Relaxed point defects in AlNbAs4Cs4 (I222)

Each is one defect in a periodic cell, named by the atoms that it adds and removes. Nearby atoms may have rearranged, and its site needn't be the most stable one. Unless it was free, the lattice is the bulk crystal's, which may come from another functional.

One interstitial H atom (Al5As20Cs20HNb5, charge +1), loosely relaxed in r2SCAN+rVV10:
51
Lattice="-3.933 7.2469 9.5342 3.933 7.2469 -9.5342 -11.7991 7.2469 -3.1781" pbc="T T T"
Cs -5.112 12.131 -11.167
Nb -7.852 14.446 -9.49
As -2.583 8.624 -7.956
Cs 1.056 9.383 -7.971
As -6.511 13.096 -7.966
As -9.227 15.834 -8.013
Cs -2.76 12.296 -7.915
Al -7.838 14.528 -6.347
As -2.573 5.877 -4.791
As -5.288 8.625 -4.798
Cs -8.98 9.48 -4.789
Cs -5.079 12.302 -4.795
As -9.21 13.14 -4.794
As -6.487 15.897 -4.779
Cs -10.649 16.712 -4.811
Cs 1.127 5.016 -4.74
Cs -1.24 9.479 -4.732
As -1.368 13.137 -4.724
Al -3.944 7.24 -3.185
Nb -7.852 14.509 -3.203
H -9.124 7.829 -1.673
Cs -1.184 5.062 -1.617
As -5.366 5.918 -1.587
As -2.57 8.589 -1.571
As -10.363 8.67 -1.621
Cs -6.56 9.561 -1.627
Cs -2.761 12.281 -1.556
Cs -10.668 12.373 -1.592
As -6.464 13.173 -1.632
As -9.267 15.818 -1.632
Cs -5.117 16.754 -1.594
Nb -3.959 7.233 0.001
Al -7.862 14.493 -0.02
Cs -10.628 16.657 1.539
As -2.623 5.822 1.577
As -5.295 8.619 1.592
Cs -1.213 9.436 1.605
Cs -8.971 9.487 1.627
Cs -12.974 12.29 1.558
Cs -5.107 12.302 1.55
As -9.228 13.119 1.573
As -1.313 13.121 1.607
Al -3.94 7.234 3.183
Nb -7.868 14.492 3.161
As -2.557 8.602 4.776
Cs -6.669 9.462 4.772
Cs -10.622 12.328 4.768
As -14.325 13.146 4.755
Nb -3.924 7.262 6.363
As -5.278 8.636 7.969
Al -3.921 7.225 9.488

One interstitial H atom (Al5As20Cs20HNb5, charge -1), loosely relaxed in r2SCAN+rVV10:
51
Lattice="-3.933 7.2469 9.5342 3.933 7.2469 -9.5342 -11.7991 7.2469 -3.1781" pbc="T T T"
Cs -4.879 12.295 -11.226
H -7.295 12.637 -10.202
Nb -7.899 14.304 -9.806
Cs 1.258 9.643 -7.954
Cs -2.849 12.345 -7.952
As -9.121 15.766 -7.973
As -2.565 8.654 -7.876
As -6.582 13.091 -7.856
Nb -3.913 7.266 -6.311
Al -7.832 14.492 -6.286
As -1.363 13.15 -4.862
As -2.496 5.94 -4.75
Cs -9.063 9.494 -4.813
Cs -5.201 12.273 -4.816
Cs -10.541 16.662 -4.813
Cs 1.257 5.103 -4.739
As -5.33 8.586 -4.734
Cs -1.054 9.458 -4.746
As -9.229 13.159 -4.656
As -6.481 15.865 -4.636
Al -3.883 7.282 -3.156
Nb -7.872 14.516 -3.084
As -10.432 8.52 -1.722
Cs -2.868 12.334 -1.741
Cs -1.098 5.097 -1.618
As -5.146 5.82 -1.556
As -2.523 8.691 -1.591
Cs -6.733 9.426 -1.604
Cs -10.557 12.247 -1.501
As -6.535 13.1 -1.524
As -9.254 15.883 -1.514
Cs -5.036 16.613 -1.489
Nb -3.851 7.292 -0.012
Al -7.865 14.514 0.064
As -1.786 13.406 1.369
As -5.319 8.595 1.524
As -2.398 6.034 1.56
Cs -9.211 9.325 1.57
Cs -1.131 9.769 1.583
Cs -5.164 12.246 1.594
Cs -12.948 12.27 1.562
Cs -10.628 16.685 1.585
As -9.173 13.084 1.666
Al -3.898 7.288 3.12
Cs -6.729 9.513 4.642
As -2.534 8.638 4.719
As -14.429 13.092 4.679
Cs -10.558 12.262 4.803
Nb -3.931 7.266 6.26
As -5.287 8.687 7.782
Al -4.023 7.253 9.391

One interstitial H atom (Al5As20Cs20HNb5, atomic moments summing to 0.9 μB), loosely relaxed in r2SCAN+rVV10:
51
Lattice="-3.933 7.2469 9.5342 3.933 7.2469 -9.5342 -11.7991 7.2469 -3.1781" pbc="T T T"
Cs -5.198 12.162 -11.172
Nb -7.849 14.455 -9.38
Cs 1.141 9.334 -7.968
As -2.563 8.624 -7.937
Cs -2.797 12.3 -7.945
As -6.485 13.069 -7.87
As -9.244 15.86 -7.904
Al -7.838 14.51 -6.295
Cs 1.193 5.025 -4.75
As -2.566 5.883 -4.79
As -5.299 8.626 -4.806
Cs -9.033 9.445 -4.805
As -1.393 13.142 -4.795
Cs -10.639 16.698 -4.771
Cs -1.196 9.495 -4.738
Cs -5.066 12.311 -4.75
As -9.198 13.116 -4.724
As -6.493 15.898 -4.717
Al -3.953 7.246 -3.2
Nb -7.852 14.507 -3.152
As -10.438 8.647 -1.655
Cs -1.152 5.068 -1.638
As -5.394 5.933 -1.615
H -9.117 7.845 -1.634
As -2.58 8.599 -1.596
Cs -6.602 9.58 -1.647
Cs -10.662 12.337 -1.571
Cs -2.705 12.31 -1.552
As -6.442 13.184 -1.583
As -9.277 15.82 -1.588
Cs -5.086 16.765 -1.565
Al 0.01 14.434 -0.09
Nb -3.972 7.238 -0.032
Al -7.859 14.499 0.007
As -2.635 5.812 1.522
As -5.306 8.626 1.549
Cs -12.993 12.276 1.523
Cs -10.644 16.683 1.547
Cs -9.018 9.451 1.625
Cs -1.214 9.472 1.575
Cs -5.052 12.315 1.569
As -9.227 13.116 1.592
As -1.272 13.146 1.598
Al -3.942 7.235 3.134
Nb -7.864 14.495 3.166
As -2.537 8.601 4.701
Cs -6.673 9.46 4.742
As -14.35 13.12 4.677
Cs -10.67 12.325 4.762
Nb -3.918 7.255 6.282
As -5.24 8.635 7.908
